Relaxed structures: P63/mmc NbSe2(0001) on P63/mmc Pt2B(10-10)

6 cells of NbSe2(0001) on 2 of Pt2B(10-10), with [1-100] along [1-210]; the film is strained by −0.7% and −2.6% in the plane and +1.1% along its normal. The learned potential PET-MAD placed the film on the substrate, for up to three pairs of terminations. DFT then relaxed up to 6 Å on each side of the interface, with the rest of the substrate held and the rest of the film rigid, and the same atoms of each slab alone.

The interface (20 B, 12 Nb, 40 Pt and 24 Se atoms), relaxed in r2SCAN+rVV10:
96
Lattice="5.8465 0 0 0 10.3259 0 0 0 36" pbc="T T F"
B 1.465 2.556 6.527
B 4.388 2.556 6.527
Pt 0.005 1.164 6.859
Pt 2.928 1.164 6.859
Pt 0.002 3.948 6.861
Pt 2.926 3.948 6.861
B 2.921 7.716 6.934
B 5.845 7.716 6.934
Pt 1.461 6.334 7.367
Pt 4.384 6.334 7.367
Pt 1.456 9.106 7.358
Pt 4.38 9.106 7.358
B 1.457 7.74 9.133
B 4.381 7.74 9.133
Pt 1.465 1.154 9.292
Pt 4.388 1.154 9.292
Pt 1.462 4.005 9.292
Pt 4.386 4.005 9.292
B 0.003 2.578 9.962
B 2.927 2.578 9.962
Pt 2.922 6.382 10.023
Pt 5.845 6.382 10.023
Pt 2.918 9.107 10.02
Pt 5.841 9.107 10.02
Pt 0 1.195 11.725
Pt 2.923 1.195 11.725
Pt 0 3.968 11.725
Pt 2.923 3.968 11.725
B 0 7.744 11.725
B 2.923 7.744 11.725
B 1.462 2.581 12.568
B 4.385 2.581 12.568
Pt 1.462 6.358 12.568
Pt 4.385 6.358 12.568
Pt 1.462 9.131 12.568
Pt 4.385 9.131 12.568
Pt 1.453 1.205 14.245
Pt 4.385 1.195 14.205
Pt 1.462 3.963 14.209
B 1.47 7.734 14.239
B 4.394 7.75 14.239
Pt 4.377 3.952 14.251
Pt 2.937 6.324 15.048
B 2.918 2.579 15.123
B 5.841 2.576 15.123
Pt 0.004 6.349 15.053
Pt 2.927 9.131 15.057
Pt 0.015 9.155 15.052
Pt 2.947 1.212 16.797
Pt 0.023 3.927 16.807
B 0.01 7.747 16.811
B 2.934 7.72 16.811
Pt 5.784 1.27 16.859
Pt 2.86 3.868 16.868
Pt 1.491 6.183 17.427
Pt 4.415 9.281 17.429
Pt 4.407 6.373 17.458
Pt 1.484 9.09 17.462
B 1.469 2.412 17.699
B 4.392 2.718 17.697
Se 1.463 1.798 19.769
Se 4.386 3.328 19.767
Se 1.439 5.228 19.79
Se 4.362 10.223 19.792
Se 4.376 6.818 19.888
Se 1.454 8.633 19.89
Nb 0.459 0.03 21.482
Nb 3.404 1.691 21.463
Nb 0.477 3.436 21.462
Nb 3.385 5.094 21.481
Nb 0.483 6.863 21.534
Nb 3.41 8.587 21.534
Se 1.451 1.725 23.141
Se 4.374 3.4 23.144
Se 1.445 5.129 23.169
Se 4.348 6.828 23.176
Se 1.426 8.621 23.174
Se 4.368 10.321 23.171
Se 5.301 1.696 26.168
Se 2.378 3.417 26.168
Se 5.301 5.138 26.168
Se 2.378 6.859 26.168
Se 5.301 8.58 26.168
Se 2.378 10.301 26.168
Nb 3.346 1.697 27.837
Nb 0.423 3.418 27.837
Nb 3.346 5.139 27.837
Nb 0.423 6.86 27.837
Nb 3.346 8.581 27.837
Nb 0.423 10.302 27.837
Se 5.303 1.697 29.527
Se 2.38 3.418 29.527
Se 5.303 5.139 29.527
Se 2.38 6.86 29.527
Se 5.303 8.581 29.527
Se 2.38 10.302 29.527

The strained slab of P63/mmc NbSe2(0001) alone (12 Nb and 24 Se atoms), relaxed in r2SCAN+rVV10:
36
Lattice="5.8465 0 0 0 10.3259 0 0 0 23.04" pbc="T T F"
Se 1.465 1.697 6.687
Se 4.389 3.419 6.687
Se 1.464 5.14 6.689
Se 4.388 6.86 6.688
Se 1.466 8.582 6.689
Se 4.389 10.304 6.689
Nb 3.422 1.701 8.379
Nb 0.504 3.416 8.38
Nb 3.422 5.134 8.379
Nb 0.498 6.861 8.38
Nb 3.426 8.581 8.381
Nb 0.499 10.3 8.38
Se 1.466 1.697 10.049
Se 4.391 3.418 10.049
Se 1.465 5.14 10.048
Se 4.388 6.858 10.048
Se 1.467 8.581 10.049
Se 4.389 10.304 10.049
Se 5.311 1.689 12.994
Se 2.387 3.409 12.994
Se 5.311 5.13 12.994
Se 2.387 6.851 12.994
Se 5.311 8.572 12.994
Se 2.387 10.293 12.994
Nb 3.355 1.69 14.663
Nb 0.432 3.411 14.663
Nb 3.355 5.132 14.663
Nb 0.432 6.853 14.663
Nb 3.355 8.574 14.663
Nb 0.432 10.295 14.663
Se 5.313 1.69 16.353
Se 2.389 3.411 16.353
Se 5.313 5.131 16.353
Se 2.389 6.853 16.353
Se 5.313 8.573 16.353
Se 2.389 10.294 16.353
